Relaxed crystal structures

PBr3 (Pnma), relaxed in r2SCAN+D4:
{"group": "Pnma", "cell": {"a": 8.006, "b": 10.091, "c": 6.506}, "sites": [["P", "4c", 0.0345, 0.25, 0.0295], ["Br", "4c", 0.0996, 0.25, 0.6941], ["Br", "8d", 0.1875, 0.0804, 0.147]]}

PBr3 (Pnma), relaxed in PBE+D3:
{"group": "Pnma", "cell": {"a": 7.872, "b": 10.115, "c": 6.497}, "sites": [["P", "4c", 0.034, 0.25, 0.0293], ["Br", "4c", 0.0983, 0.25, 0.6905], ["Br", "8d", 0.1911, 0.0799, 0.147]]}

PBr3 (R-3), relaxed in r2SCAN+D4:
{"group": "R-3", "cell": {"a": 6.63, "c": 21.378}, "sites": [["P", "6c", 0, 0, 0.2069], ["Br", "18f", 0.3006, -0.0044, 0.254]]}

SbPS2 (C2/c), relaxed in r2SCAN+D4:
{"group": "C2/c", "cell": {"a": 10.328, "b": 8.987, "c": 9.281, "beta": 102.95}, "sites": [["P", "8f", 0.0038, 0.1959, 0.071], ["Sb", "8f", 0.8346, 0.4078, 0.1167], ["S", "4e", 0, 0.051, 0.25], ["S", "4e", 0, 0.5801, 0.25], ["S", "8f", 0.1898, 0.2966, 0.1492]]}

P2S2Br4 (P1), relaxed in r2SCAN+D4:
{"group": "P1", "cell": {"a": 5.469, "b": 6.381, "c": 8.639, "alpha": 107.19, "beta": 91.32, "gamma": 63.8}, "sites": [["P", "1a", 0.031, 0.165, 0.814], ["P", "1a", 0.0822, 0.2439, 0.1903], ["S", "1a", -0.0404, 0.0313, 0.0015], ["S", "1a", 0.1646, 0.4742, 0.1315], ["Br", "1a", 0.9787, 0.8691, 0.6165], ["Br", "1a", 0.6259, 0.4932, 0.8312], ["Br", "1a", 0.7534, 0.4059, 0.396], ["Br", "1a", 0.4182, 0.9687, 0.276]]}

P2SeSBr4 (P1), relaxed in r2SCAN+D4:
{"group": "P1", "cell": {"a": 5.477, "b": 6.347, "c": 8.835, "alpha": 107.73, "beta": 90.45, "gamma": 64.58}, "sites": [["P", "1a", 0.031, 0.165, 0.808], ["P", "1a", 0.0707, 0.246, 0.1933], ["Se", "1a", 0.9451, 0.0105, -0.0057], ["S", "1a", 0.1569, 0.4753, 0.1345], ["Br", "1a", 0.9808, 0.8744, 0.6051], ["Br", "1a", 0.6321, 0.4981, 0.8323], ["Br", "1a", 0.7389, 0.415, 0.397], ["Br", "1a", 0.4021, 0.9761, 0.2787]]}

P4S6Br6 (R3), relaxed in r2SCAN+D4:
{"group": "R3", "cell": {"a": 17.842, "c": 5.598}, "sites": [["P", "3a", 0, 0, 0], ["P", "9b", 0.2, 0.0867, 1.0475], ["S", "9b", 0.1143, 0.088, 0.7963], ["S", "9b", 0.1503, -0.0132, 0.2509], ["Br", "9b", 0.3113, 0.1075, 0.8298], ["Br", "9b", 0.2552, 0.2118, 0.2427]]}

P4S6Br6 (R3), relaxed in r2SCAN+D4:
{"group": "R3", "cell": {"a": 15.253, "c": 7.648}, "sites": [["P", "3a", 0, 0, 0], ["P", "9b", 0.2526, 0.1174, 1.0185], ["S", "9b", 0.1347, 0.0973, 0.8535], ["Br", "9b", 0.2078, -0.0328, 0.1275], ["S", "9b", 0.3776, 0.1831, 0.8942], ["Br", "9b", 0.2443, 0.1985, 0.2535]]}

AsPS2Br4 (P1), relaxed in r2SCAN+D4:
{"group": "P1", "cell": {"a": 5.451, "b": 6.478, "c": 8.785, "alpha": 107.14, "beta": 92.18, "gamma": 63.89}, "sites": [["P", "1a", 0.031, 0.165, 0.814], ["As", "1a", 0.1008, 0.2441, 0.1926], ["S", "1a", 0.9579, 0.0301, 0.9946], ["S", "1a", 0.1809, 0.4907, 0.133], ["Br", "1a", 0.9776, 0.8749, 0.6198], ["Br", "1a", 0.627, 0.4885, 0.8277], ["Br", "1a", 0.7754, 0.3997, 0.412], ["Br", "1a", 0.4659, 0.948, 0.2697]]}

P2TeSBr4 (P1), relaxed in r2SCAN+D4:
{"group": "P1", "cell": {"a": 5.521, "b": 6.39, "c": 9.107, "alpha": 109.28, "beta": 91.61, "gamma": 65.13}, "sites": [["P", "1a", 0.031, 0.165, 0.808], ["P", "1a", 0.064, 0.2445, 0.205], ["Te", "1a", 0.9295, -0.0212, -0.0132], ["S", "1a", 0.1463, 0.4752, 0.1502], ["Br", "1a", 1.0005, 0.8778, 0.5925], ["Br", "1a", 0.6329, 0.4921, 0.8322], ["Br", "1a", 0.7423, 0.4154, 0.4054], ["Br", "1a", 0.3986, 0.9829, 0.2887]]}

P4Se3S3Br6 (R3), relaxed in r2SCAN+D4:
{"group": "R3", "cell": {"a": 17.913, "c": 5.724}, "sites": [["P", "3a", 0, 0, 0], ["P", "9b", 0.2079, 0.0911, 0.0528], ["Se", "9b", 0.1191, 0.0972, 0.7871], ["S", "9b", 0.1538, -0.0094, 0.2477], ["Br", "9b", 0.3191, 0.1088, 0.8455], ["Br", "9b", 0.2667, 0.2148, 0.2521]]}
